Relaxed structures: Au3Sr on amorphous HfO2

The learned potential PET-MAD made the oxide and the electrode by melting and quenching. DFT then relaxed the atoms toward forces of 0.1 eV/Å.

A periodic stack of oxide and electrode (Au34Hf42O84Sr11), relaxed in r2SCAN:
171
Lattice="10.5 0 0 0 10.5 0 0 0 25.2574" pbc="T T T"
O 8.915 3.179 0.18
Hf 3.99 5.859 0.24
Hf 5.488 0.248 0.343
O 1.278 2.276 0.824
O 7.014 9.28 0.887
Hf 6.924 7.167 1.047
O 0.135 7.858 1.025
O 9.065 0.831 1.503
O 0.636 4.741 1.541
O 3.502 4.415 1.669
O 5.514 5.904 1.663
O 3.093 6.994 1.718
O 1.89 10.059 1.67
O 4.651 9.616 1.819
Hf 10.402 9.717 1.89
O 6.124 1.246 2.089
O 8.572 6.573 2.239
Hf 2.02 3.369 2.395
Hf 0.033 6.397 2.438
Hf 3.118 8.804 2.724
O 6.528 7.808 3.014
Hf 6.811 9.787 2.971
O 8.847 9.066 3.138
Hf 9.112 1.984 3.176
O 3.014 1.879 3.395
Hf 4.268 5.58 3.353
O 1.067 7.951 3.378
O 10.478 0.393 3.626
Hf 5.028 1.891 3.629
O 5.471 3.881 3.605
O 0.424 2.967 3.675
O 8.18 3.583 3.98
O 2.527 4.665 4.05
O 7.868 0.816 4.151
O 9.868 5.873 4.31
Hf 8.177 7.318 4.263
O 3.884 7.424 4.3
O 5.288 10.488 4.263
O 2.463 9.856 4.472
Hf 1.473 1.161 4.82
O 6.933 6.1 5.159
O 7.3 9.091 5.177
Hf 9.845 4.044 5.296
Hf 6.631 4.15 5.348
Hf 1.243 8.434 5.337
Hf 9.155 10.237 5.406
O 9.949 1.899 5.623
O 5.819 2.152 5.569
O 4.54 5.206 5.554
O 9.731 8.235 5.574
Hf 6.114 0.074 6.144
O 2.636 2.162 6.13
Hf 2.78 4.125 6.092
O 0.736 10.227 6.204
O 0.908 4.654 6.408
Hf 4.317 7.237 6.364
O 8.318 4.037 6.546
O 4.755 9.166 6.596
O 2.352 7.491 6.703
O 8.044 0.172 7.027
Sr 2.752 0.033 7.955
Sr 8.815 2.266 8.164
Au 3.688 4.832 8.537
Sr 0.884 6.098 8.461
Au 5.866 6.495 8.717
Au 5.633 1.053 8.971
Sr 7.851 9.023 8.988
Au 1.683 3.015 9.245
Au 6.183 3.776 9.443
Au 4.848 8.937 9.758
Au 0.443 0.755 9.928
Au 0.11 8.631 10.161
Au 8.067 5.756 10.314
Au 2.614 7.675 10.756
Au 4.115 2.595 10.872
Au 2.725 4.908 11.219
Au 2.99 0.069 11.319
Au 7.988 2.821 11.31
Au 8.767 0.15 11.616
Au 0.384 6.207 11.725
Au 8.652 7.883 12.157
Sr 0.729 2.736 12.344
Sr 5.573 5.43 12.414
Au 4.518 8.454 12.529
Sr 5.834 0.81 12.889
Au 8.79 4.963 12.93
Sr 1.323 8.672 13.67
Au 2.66 0.95 13.939
Au 8.503 2.244 14.037
Au 2.364 5.232 13.955
Au 6.708 8.327 14.074
Au 8.846 9.995 14.514
Au 4.122 7.126 14.968
Au 9.175 7.153 14.977
Au 10.393 4.582 15.189
Au 7.226 4.706 15.192
Au 4.593 9.746 15.38
Au 0.328 1.173 15.463
Au 4.474 1.858 15.783
Au 4.553 4.558 15.857
Au 2.026 3.135 16.466
Au 0.042 9.096 16.737
Sr 1.832 6.283 17.058
Sr 6.479 7.343 17.086
Sr 8.472 2.502 17.197
O 6.125 2.017 18.321
Hf 4.48 3.17 18.37
O 8.554 0.4 18.483
O 0.388 5.29 18.85
O 6.256 9.123 18.794
O 3.167 4.766 19.016
O 7.874 6.771 19.079
Hf 10.358 0.068 19.248
Hf 1.453 3.569 19.188
O 5.176 6.825 19.197
Hf 6.755 0.423 19.351
O 0.017 2.142 19.424
O 3.152 2.174 19.542
O 1.846 10.147 19.828
O 5.563 4.172 19.937
Hf 9.484 6.13 19.99
O 10.138 8.576 20.123
Hf 6.582 7.812 20.294
Hf 4.227 5.731 20.499
O 8.847 4.243 20.561
O 7.603 1.761 20.757
O 5.229 0.624 20.872
Hf 1.592 8.391 20.896
Hf 3.275 0.648 20.959
O 2.452 6.583 20.96
O 7.343 9.646 21.141
O 1.201 3.643 21.229
Hf 6.992 3.605 21.16
O 9.965 0.462 21.282
O 8.213 7.195 21.608
Hf 9.96 2.519 21.65
O 0.099 6.402 21.7
O 3.322 9.194 21.65
O 5.211 7.212 21.79
O 3.638 4.504 22.124
Hf 9.188 9.076 22.075
Hf 6.726 0.761 22.527
Hf 1.657 5.267 22.532
O 5.745 2.661 22.619
O 0.768 8.942 22.559
O 2.816 1.435 22.742
O 7.294 4.856 22.7
O 8.283 2.423 22.957
O 10.107 4.239 23.037
Hf 8.984 6.074 23.242
Hf 4.265 8.306 23.294
O 8.323 10.331 23.405
Hf 3.941 3.054 23.534
O 5.422 9.998 23.612
O 0.281 1.888 23.746
O 2.791 6.822 23.823
O 9.373 7.958 23.812
O 2.285 4.084 24.23
O 0.439 5.993 24.325
Hf 7.14 3.745 24.382
Hf 0.917 8.041 24.436
O 2.667 9.336 24.4
Hf 9.06 1.154 24.723
O 6.867 1.537 24.738
O 5.16 4.216 24.72
Hf 1.946 0.718 24.753
O 5.281 7.325 24.809
Hf 0.32 3.828 24.948
O 7.841 5.704 24.967
O 3.866 1.478 25.116
O 0.107 10.154 25.058

A periodic stack of oxide and electrode (Au34Hf42O84Sr11), relaxed in r2SCAN:
171
Lattice="10.5 0 0 0 10.5 0 0 0 25.1125" pbc="T T T"
Hf 5.169 2.863 0.032
O 6.467 8.411 0.004
O 4.284 0.833 0.221
O 9.073 7.432 0.218
Hf 7.091 10.382 0.203
O 6.857 1.768 0.794
Hf 2.389 7.056 0.775
O 0.715 5.554 0.875
O 8.925 9.78 1.06
O 3.48 8.848 1.236
O 3.788 2.813 1.581
O 1.94 0.652 1.696
O 9.344 2.883 1.662
O 6.609 6.437 1.742
Hf 5.193 7.969 1.72
Hf 10.295 0.933 1.813
O 5.889 3.836 1.902
O 6.024 9.869 2.011
O 3.747 6.195 2.054
Hf 9.683 7.985 2.157
Hf 3.852 0.859 2.251
O 1.231 7.842 2.256
Hf 10.425 4.435 2.47
Hf 7.302 2.642 2.645
O 9.143 6.038 2.564
O 1.872 4.116 2.815
Hf 3.964 4.393 2.899
O 10.493 9.895 3.175
O 8.434 0.934 3.258
O 8.121 8.208 3.389
O 5.848 1.39 3.621
O 0.333 2.049 3.568
Hf 7.31 6.21 3.674
O 5.636 7.893 3.804
O 8.038 4.142 3.902
O 3.491 9.981 3.859
Hf 7.103 9.959 3.85
O 3.34 2.115 4.02
Hf 1.676 8.929 3.971
O 5.544 5.082 4.202
O 0.276 7.345 4.454
O 0.158 4.638 4.63
Hf 1.677 3.047 4.759
Hf 9.951 0.793 5.006
O 3.121 4.647 4.958
O 2.817 7.544 5.032
Hf 4.473 0.971 5.325
O 8.556 9.826 5.393
O 8.365 6.412 5.508
O 5.938 10.01 5.46
Hf 1.489 6.065 5.636
Hf 4.604 8.355 5.551
O 0.626 9.596 5.64
Hf 8.801 4.248 5.846
O 8.793 2.251 5.906
O 1.106 1.6 5.995
Hf 9.555 8.096 5.96
Hf 4.991 4.681 6.095
O 4.941 2.58 6.378
O 5.314 6.775 6.478
O 3.675 10.016 6.477
O 6.957 4.379 6.74
O 0.539 7.118 6.996
Au 0.673 4.024 7.527
Sr 7.031 2.022 7.743
Sr 1.685 10.411 7.765
Au 3.168 5.18 8.108
Sr 6.858 6.436 8.368
Au 8.846 8.921 8.564
Au 9.059 4.09 9.25
Sr 0.545 6.654 9.393
Au 3.506 7.742 9.392
Au 9.454 0.843 9.85
Au 6.802 10.351 9.948
Au 4.058 10.399 10.03
Au 1.952 3.515 10.083
Au 4.562 5.293 10.512
Au 1.543 0.845 10.852
Au 5.834 7.992 10.996
Au 7.022 4.275 11.13
Au 8.488 6.711 11.128
Au 7.439 1.626 11.863
Sr 4.293 2.424 12.214
Sr 10.111 3.649 12.223
Au 2.417 5.199 12.321
Sr 2.818 8.59 12.369
Sr 9.087 9.558 12.545
Au 0.2 6.77 12.958
Au 5.776 10.027 13.026
Au 1.268 0.977 13.54
Sr 6.162 6.311 13.52
Au 7.246 3.414 13.859
Au 2.004 3.501 14.613
Au 3.169 6.087 14.927
Au 4.721 3.752 15.149
Au 9.084 5.316 15.119
Au 9.87 2.7 15.214
Au 4.387 8.586 15.192
Au 4.735 0.899 15.329
Au 9.589 7.928 15.33
Au 1.701 8.476 15.348
Au 7.07 8.797 15.377
Au 7.421 1.108 15.477
Au 10.002 0.054 15.622
Au 2.207 0.764 16.217
Au 7.162 3.877 16.628
Sr 1.014 4.552 17.396
Sr 5.489 6.463 17.444
O 6.119 10.198 18.121
Hf 6.56 1.587 18.569
O 4.615 2.277 18.68
O 1.254 2.549 18.711
O 8.495 2.153 18.763
Hf 2.842 1.35 18.923
O 4.197 5.117 19.065
O 4.306 7.784 19.068
Hf 7.871 4.517 19.212
O 1.539 5.925 19.245
O 9.835 4.572 19.262
O 7.044 6.326 19.378
O 0.559 10.499 19.45
Hf 10.201 1.772 19.704
Hf 5.154 9.501 19.684
O 3.417 10.276 19.906
O 6.652 3.244 20.125
Hf 3.198 6.544 20.122
O 9.35 7.608 20.123
Hf 4.656 3.712 20.325
O 6.266 0.691 20.475
Hf 0.039 5.953 20.582
O 3.184 2.412 20.807
Hf 10.242 9.299 20.822
O 1.436 7.769 20.913
O 9.094 0.481 21.095
Hf 7.586 7.218 21.194
O 6.014 8.555 21.276
O 0.576 2.262 21.44
O 8.435 5.33 21.382
O 3.259 4.86 21.519
O 5.673 4.795 21.826
O 0.794 4.879 22.057
O 3.849 7.235 22.085
Hf 7.276 0.944 22.195
O 8.607 8.663 22.34
Hf 2.158 3.23 22.368
O 8.599 2.576 22.482
O 0.597 9.761 22.608
Hf 7.347 4.112 22.786
Hf 1.976 7.943 22.846
O 6.634 6.818 23.069
O 10.496 7.147 23.057
Hf 10.306 1.547 23.183
O 6.197 2.403 23.203
Hf 4.363 5.479 23.275
Hf 5.253 8.487 23.257
O 2.082 1.43 23.387
O 3.404 9.339 23.427
O 6.147 10.278 23.461
O 8.58 0.307 23.82
O 3.662 3.687 23.889
O 0.444 3.3 23.959
Hf 0.149 5.303 24.022
O 2.245 6.177 23.974
Hf 9.748 8.963 24.04
O 8.611 5.039 24.177
O 6.058 4.694 24.457
O 4.509 7.001 24.75
Hf 2.394 0.063 24.754
O 1.296 8.598 24.793
O 0.282 0.517 24.964
Hf 7.29 6.407 24.973

A periodic stack of oxide and electrode (Au34Hf42O84Sr11), relaxed in r2SCAN:
171
Lattice="10.5 0 0 0 10.5 0 0 0 25.8166" pbc="T T T"
O 6.71 0.589 0.24
O 2.281 5.532 0.838
O 9.867 7.976 0.753
Hf 6.161 9.157 0.802
O 10.17 5.293 0.897
O 8.493 2.14 1.232
O 3.033 3.084 1.194
O 7.6 5.036 1.232
O 7.461 7.525 1.23
Hf 10.496 0.998 1.347
O 4.825 5.542 1.28
Hf 1.18 7.232 1.357
O 5.429 2.388 1.592
O 4.331 10.333 1.59
O 0.28 2.994 1.723
O 2.142 9.008 1.69
Hf 8.99 3.945 2.223
O 5.203 7.993 2.246
Hf 6.927 1.257 2.334
O 7.356 9.811 2.416
Hf 6.376 6.227 2.503
Hf 8.948 8.465 2.547
O 1.737 1.127 2.624
Hf 3.329 4.952 2.704
Hf 3.788 1.631 2.777
O 10.071 10.221 2.895
O 2.648 6.935 3.003
O 0.062 7.339 3.088
Hf 3.61 8.786 3.191
O 8.151 2.263 3.624
O 4.185 3.362 3.724
O 7.194 4.643 3.683
O 9.841 4.683 3.822
O 7.947 7.154 3.767
O 5.635 1.094 3.885
O 4.863 5.838 4
O 1.823 4.835 4.132
O 3.419 0.108 4.196
Hf 1.237 0.314 4.36
O 1.632 8.871 4.624
Hf 1.254 6.852 4.722
O 4.756 8.484 4.919
Hf 5.703 4.039 4.972
Hf 8.518 5.624 5.12
O 10.228 1.427 5.249
Hf 0.549 3.484 5.205
O 2.107 2.088 5.258
Hf 8.244 1.886 5.552
Hf 5.225 10.421 5.633
O 10.135 6.537 5.94
O 9.126 3.747 6.005
O 7.152 0.258 6.074
O 6.692 5.856 6.075
Hf 4.629 6.764 6.088
O 6.639 2.894 6.235
O 2.667 6.8 6.16
O 4.232 4.5 6.251
O 4.364 1.314 6.745
Hf 3.164 2.963 6.838
O 1.395 4.006 6.871
Au 4.981 8.673 8.057
Sr 1.455 6.019 8.219
Sr 7.582 7.083 8.373
Sr 6.106 1.594 8.636
Au 4.633 5.827 8.922
Au 3.418 3.314 9.51
Au 8.936 9.832 10.272
Au 8.949 2.385 10.402
Au 9.036 5.275 10.519
Au 3.525 7.991 10.452
Au 6.157 9.166 10.535
Au 1.592 1.454 10.629
Au 1.027 4.033 10.814
Au 1.141 9.346 10.834
Au 6.35 6.106 11.074
Au 1.071 6.712 11.352
Au 5.027 2.457 11.594
Au 7.209 0.747 12.072
Sr 3.459 5.224 12.578
Sr 8.751 7.863 12.694
Sr 3.912 10.298 12.721
Sr 10.288 1.057 13.101
Sr 7.373 3.86 13.059
Au 10.396 4.878 13.246
Au 5.926 6.871 13.617
Au 1.514 8.102 13.821
Au 4.574 2.823 14.385
Au 7.623 0.153 14.718
Au 1.779 2.695 14.74
Au 4.578 8.526 15.32
Au 1.831 5.479 15.434
Au 9.537 3.489 15.466
Au 2.357 10.367 15.545
Au 9.8 6.41 15.631
Au 10.071 9.291 15.586
Au 4.538 5.5 15.702
Au 7.427 8.109 15.735
Au 7.27 5.354 16.013
Au 5.095 0.579 16.106
Au 6.977 2.563 16.113
Au 0.344 1.279 16.966
Sr 3.276 2.933 17.41
Sr 2.416 7.808 17.383
Au 9.486 3.373 18.281
Sr 8.127 10.409 18.271
O 1.198 6.547 19.142
O 4.589 3.953 19.208
O 4.048 7.49 19.244
O 1.248 9.731 19.379
O 1.787 2.863 19.5
O 6.788 6.055 19.57
Hf 0.826 1.099 19.943
O 9.196 8.332 19.905
O 6.402 9.215 19.854
O 7.02 2.52 19.955
Hf 0.98 4.658 20.019
Hf 4.679 5.772 20.127
Hf 7.869 4.483 20.238
Hf 0.647 8.035 20.268
O 9.396 0.844 20.403
O 4.047 0.649 20.532
Hf 4.465 9.033 20.524
Hf 5.052 2.556 20.621
O 9.626 5.4 20.611
Hf 7.49 7.707 20.648
O 2.88 5.192 20.971
O 2.504 8.555 21.381
O 5.778 4.415 21.503
O 5.394 7.334 21.507
Hf 7.923 1.581 21.586
O 1.516 1.088 21.948
O 0.74 4.082 21.947
O 6.028 1.444 22.147
O 8.293 3.476 22.113
O 7.793 6.045 22.103
O 0.505 7.031 22.08
O 3.753 2.826 22.219
O 7.595 8.786 22.441
O 4.736 9.565 22.562
Hf 3.63 0.828 22.675
Hf 9.81 5.463 22.77
Hf 2.541 4.397 22.894
Hf 1.835 8.085 23.191
O 0.212 9.483 23.245
O 8.792 0.862 23.327
Hf 6.731 4.68 23.326
O 3.139 6.454 23.4
Hf 5.85 8.148 23.401
O 2.482 10.017 23.795
Hf 0.662 1.006 23.86
Hf 8.925 9.16 24.008
O 9.409 7.203 24.093
O 1.982 2.635 24.186
O 0.918 5.066 24.227
O 8.493 4.867 24.35
O 5.805 6.232 24.259
O 6.478 3.049 24.638
O 3.89 4.372 24.64
O 4.169 1.006 24.786
O 7.128 8.715 24.894
O 10.108 2.448 25.045
Hf 8.093 1.741 25.089
Hf 3.861 6.306 25.326
O 2.14 7.839 25.327
O 4.628 8.415 25.264
O 9.333 0.011 25.611
Hf 4.624 2.726 25.591
O 1.4 0.562 25.804
Hf 1.174 3.782 25.793
Hf 8.715 6.311 25.812
Hf 3.011 9.814 25.794

A periodic stack of oxide and electrode (Au34Hf42O84Sr11), relaxed in r2SCAN:
171
Lattice="10.5 0 0 0 10.5 0 0 0 24.7676" pbc="T T T"
O 9.367 8.245 0.115
O 9.806 0.246 0.164
O 0.651 4.296 0.165
O 5.098 0.22 0.262
Hf 3.62 1.766 0.33
Hf 3.521 7.005 0.31
O 1.63 1.322 0.676
Hf 7.673 7.068 0.664
O 9.031 2.754 0.757
O 9.405 5.937 0.983
O 7.497 10.002 1.194
O 1.837 6.42 1.309
O 5.852 2.677 1.411
O 4.32 5.496 1.418
O 3.5 8.729 1.419
O 7.058 5.217 1.65
O 5.875 7.605 1.645
Hf 7.615 1.587 1.706
O 3.297 3.219 1.758
O 1.02 9.386 1.827
Hf 5.403 9.621 1.874
Hf 9.352 4.294 2.074
Hf 9.518 9.378 2.055
O 3.743 0.73 2.322
Hf 2.377 4.9 2.537
O 0.616 3.489 2.645
O 8.35 7.777 2.565
O 9.065 0.615 2.914
O 8.084 3.009 3.046
Hf 5.63 5.855 3.012
O 6.216 0.774 3.112
Hf 2.513 9.825 3.161
Hf 4.618 2.459 3.268
O 4.664 9.286 3.796
O 3.716 6.084 3.897
O 1.481 0.768 4.081
O 5.883 4.045 4.059
O 8.889 5.268 4.101
O 9.966 8.977 4.127
O 3.016 3.547 4.212
O 1.165 5.306 4.192
Hf 1.116 2.665 4.396
Hf 8.255 7.636 4.516
O 6.254 7.06 4.554
Hf 9.171 0.312 4.95
O 2.372 8.66 4.927
O 4.467 1.494 5.015
O 9.697 2.335 5.047
Hf 7.738 3.42 4.959
Hf 5.86 0.158 5.104
O 7.597 9.443 5.064
Hf 4.315 7.893 5.341
O 7.388 1.5 5.602
Hf 10.271 5.336 5.746
Hf 2.85 5.101 5.752
O 9.504 7.231 6.049
O 1.069 3.73 6.202
Hf 0.724 8.453 6.182
O 1.419 6.45 6.395
O 4.959 9.41 6.435
O 4.272 6.335 6.511
O 10.342 10.301 6.453
O 8.556 4.332 6.552
Sr 9.919 2.396 7.726
Au 3.901 3.522 7.671
Sr 3.575 0.26 8.085
Sr 6.268 5.517 8.132
Au 1.67 8.392 8.704
Au 0.667 5.032 9.292
Au 9.594 7.195 9.453
Au 3.324 5.685 9.635
Au 4.864 7.924 9.791
Au 2.319 2.914 9.923
Au 7.59 8.889 10.036
Au 5.119 2.786 10.064
Au 8.031 1.064 10.207
Au 5.492 0.082 10.386
Au 7.635 3.711 10.553
Au 10.239 2.71 10.761
Au 7.383 6.327 11.066
Au 2.406 7.823 11.256
Sr 10.459 9.961 11.311
Au 3.419 1.239 11.813
Sr 10.459 5.684 12.275
Sr 4.267 4.53 12.474
Sr 5.239 8.741 12.812
Au 8.832 2.402 13.197
Au 1.157 2.621 13.168
Au 2.334 9.822 13.386
Au 8.064 7.566 13.522
Au 7.512 4.896 13.593
Au 8.16 10.311 13.719
Au 2.435 7.068 13.837
Au 6.219 2.48 14.033
Au 10.433 8.669 14.375
Au 3.579 1.929 14.646
Au 2.208 4.433 14.983
Au 5.612 0.084 15.245
Au 0.818 0.56 15.444
Au 5.955 7.922 15.782
Sr 9.692 3.435 15.962
Au 3.77 6.353 16.11
Au 0.662 6.484 16.105
Au 8.439 6.588 16.116
Sr 5.967 4.191 16.675
Sr 3.099 9.495 16.793
Sr 8.215 9.684 17.011
Au 1.973 2.512 17.092
O 9.139 1.53 17.603
O 8.226 4.17 17.843
O 0.918 9.28 18.183
Hf 0.365 0.715 18.428
O 6.228 2.493 18.634
O 6.11 5.821 18.666
O 4.002 8.311 18.815
O 3.716 4.263 18.861
O 2.13 6.158 18.851
Hf 4.22 6.322 18.938
O 3.953 0.688 18.982
Hf 0.545 7.459 18.975
Hf 8.193 2.6 19.074
Hf 8.055 5.827 19.088
O 8.983 7.757 19.089
O 6.671 9.618 19.08
Hf 1.62 4.218 19.289
O 10.277 5.425 19.503
Hf 4.48 2.56 19.558
O 9.265 10.435 19.604
O 10.253 2.664 19.862
Hf 4.827 9.698 19.891
O 1.16 0.577 20.367
Hf 7.953 8.918 20.411
O 8.134 4.312 20.487
O 2.782 2.672 20.772
O 1.055 7.804 20.831
O 7.393 6.926 20.943
O 7.856 1.702 20.981
O 4.154 6.531 21.079
O 5.141 3.59 21.243
Hf 9.867 1.003 21.31
O 1.55 4.676 21.289
Hf 9.943 4.492 21.43
O 6.017 8.951 21.518
O 3.328 9.423 21.473
O 4.799 0.935 21.602
Hf 2.527 0.921 21.78
Hf 2.574 7.551 22
O 8.947 9.734 22.053
Hf 6.425 2.323 22.239
Hf 3.348 4.144 22.42
Hf 6.002 6.896 22.448
O 9.955 2.759 22.54
O 9.929 5.899 22.772
O 0.739 0.543 22.867
Hf 5.047 9.922 23.112
O 6.84 0.595 23.304
O 2.31 2.655 23.356
O 4.817 5.38 23.409
O 2.414 5.883 23.425
O 4.333 7.975 23.424
O 7.294 3.388 23.586
O 3.108 0.123 23.708
O 4.721 2.887 23.765
O 7.113 5.946 23.886
O 1.606 8.117 23.854
O 6.806 8.401 23.87
Hf 8.258 9.802 23.908
Hf 0.29 2.465 24.375
Hf 0.423 6.275 24.404
Hf 1.274 9.995 24.582
Hf 6.018 4.307 24.711

A periodic stack of oxide and electrode (Au34Hf42O84Sr11), relaxed in r2SCAN:
171
Lattice="10.5 0 0 0 10.5 0 0 0 25.7456" pbc="T T T"
Hf 6.049 4.014 0.006
Hf 4.549 10.098 0.098
Hf 1.247 1.304 0.37
O 7.911 5.202 0.606
Hf 7.787 1.209 0.743
O 9.75 2.054 0.744
Hf 10.467 8.561 0.685
O 5.812 2.148 0.894
O 8.922 9.922 1.265
O 10.449 4.605 1.42
O 1.203 10.012 1.355
O 6.866 7.322 1.631
O 6.367 10.236 1.598
O 1.466 7.572 1.711
O 5.694 4.669 1.902
O 2.452 5.239 1.855
O 3.888 9.344 1.908
O 9.51 7.365 2.053
O 1.27 2.15 2.259
O 7.865 2.765 2.277
Hf 8.038 8.72 2.647
Hf 9.913 3.073 2.699
Hf 7.423 5.525 2.657
Hf 0.839 5.921 2.828
O 4.011 1.387 2.935
Hf 5.585 2.847 2.891
Hf 2.216 8.96 3.056
Hf 5.167 10.226 3.341
O 9.266 4.953 3.571
Hf 2.376 2.302 3.889
O 1.546 0.107 3.992
O 1.148 4.006 4.004
O 6.284 1.393 4.147
O 7.702 6.885 4.133
O 6.721 9.235 4.132
O 9.292 9.523 4.143
O 4.063 3.542 4.153
O 6.675 4.181 4.302
O 1.34 7.461 4.276
O 9.421 2.049 4.376
O 3.959 9.076 4.519
Hf 10.433 0.441 5.161
Hf 7.568 2.354 5.425
Hf 8.77 5.673 5.468
O 1.369 1.981 5.676
Hf 4.849 4.349 5.822
Hf 7.935 9.129 5.753
O 0.233 5.654 5.917
O 4.949 6.316 5.883
O 8.272 0.591 6.219
O 8.647 3.897 6.348
Hf 1.131 3.878 6.446
O 8.991 7.501 6.378
Hf 0.73 7.648 6.396
Hf 4.454 8.123 6.368
O 3.011 4.178 6.535
O 0.099 9.597 6.604
O 6.111 3.038 6.684
O 2.525 8.346 6.774
O 6.266 8.927 6.819
Sr 7.798 3.444 8.646
Sr 1.469 10.102 8.66
Au 0.584 2.803 8.883
Au 0.679 6.864 9.082
Sr 7.058 9.059 9.23
Au 4.175 8.136 9.379
Au 2.449 4.855 9.508
Au 5.75 5.86 9.711
Au 8.551 6.199 9.989
Au 4.24 0.416 10.066
Au 4.489 3.242 10.241
Au 9.612 1.113 10.499
Au 9.937 8.655 10.726
Au 6.716 1.589 10.758
Au 1.834 1.53 11.335
Au 2.553 9.15 11.648
Sr 10.498 4.201 11.748
Au 7.079 4.303 11.725
Au 5.446 8.84 11.999
Au 8.028 10.044 12.088
Sr 3.786 6.037 12.342
Au 0.784 7.229 12.703
Sr 4.579 1.678 13.155
Sr 8.061 7.09 13.156
Au 7.846 2.044 13.382
Sr 0.275 10.423 13.622
Au 1.819 2.784 13.851
Au 3.876 9.233 14.217
Au 6.588 10.076 14.43
Au 6.824 4.372 14.621
Au 1.294 5.301 14.669
Au 9.665 3.446 15.009
Au 3.962 4.334 15.166
Au 0.35 7.709 15.546
Au 6.01 6.815 15.666
Au 3.268 7.059 15.916
Au 8.338 8.594 15.997
Au 8.491 0.977 16.116
Au 5.979 2.006 16.134
Au 3.343 1.746 16.295
Au 0.626 1.479 16.427
Au 2.237 9.625 16.426
Sr 8.912 5.66 17.277
Sr 5.326 9.53 17.346
O 6.852 4.806 18.222
Sr 4.57 5.278 18.282
Hf 1.773 0.21 18.846
O 2.225 2.068 19.209
O 0.24 6.418 19.262
O 9.336 4.064 19.374
O 10.348 10.233 19.532
O 5.033 7.588 19.635
O 1.97 8.727 19.646
O 3.92 10.499 19.604
O 7.407 1.763 19.661
Hf 7.421 3.821 19.748
O 8.57 8.259 19.686
O 6.514 9.866 19.734
O 5.031 3.079 19.968
Hf 0.061 8.183 20.102
Hf 8.429 0.055 20.235
Hf 0.461 4.716 20.271
O 2.612 4.883 20.345
Hf 5.543 1.11 20.439
Hf 3.765 8.723 20.561
Hf 3.092 2.89 20.748
Hf 6.852 7.909 20.734
O 7.128 5.878 20.774
O 0.985 2.963 21.254
O 9.217 1.146 21.805
O 7.625 3.669 21.831
O 8.019 9.283 21.846
O 1.727 0.159 21.867
O 4.117 1.567 21.932
O 0.576 5.668 22.036
O 6.692 0.9 22.077
O 0.156 8.259 22.128
O 5.149 9.035 22.078
O 4.697 5.885 22.221
O 2.865 7.756 22.214
Hf 2.689 5.556 22.38
Hf 0.429 1.595 22.559
Hf 6.654 5.274 22.661
O 2.958 3.631 22.839
O 6.74 7.41 22.934
Hf 7.836 2.219 23.21
Hf 1.708 9.261 23.309
Hf 6.792 9.744 23.372
O 9.75 2.882 23.629
O 5.898 3.346 23.628
Hf 10.058 6.829 23.568
Hf 4.592 7.48 23.653
O 8.416 5.561 23.836
Hf 4.175 2.257 23.912
O 0.761 0.38 24.297
O 5.37 0.603 24.267
O 3.059 6.177 24.308
O 7.947 0.479 24.504
O 3.421 9.043 24.475
O 0.828 8.059 24.646
O 5.77 5.859 24.692
O 0.438 5.521 24.776
O 8.895 8.002 24.899
O 5.884 8.594 24.995
O 7.772 2.97 25.18
O 1.287 3.173 25.288
Hf 9.655 4 25.348
O 4.014 3.767 25.404
Hf 7.303 6.977 25.436
O 3.205 1.126 25.483
Hf 2.317 4.847 25.715
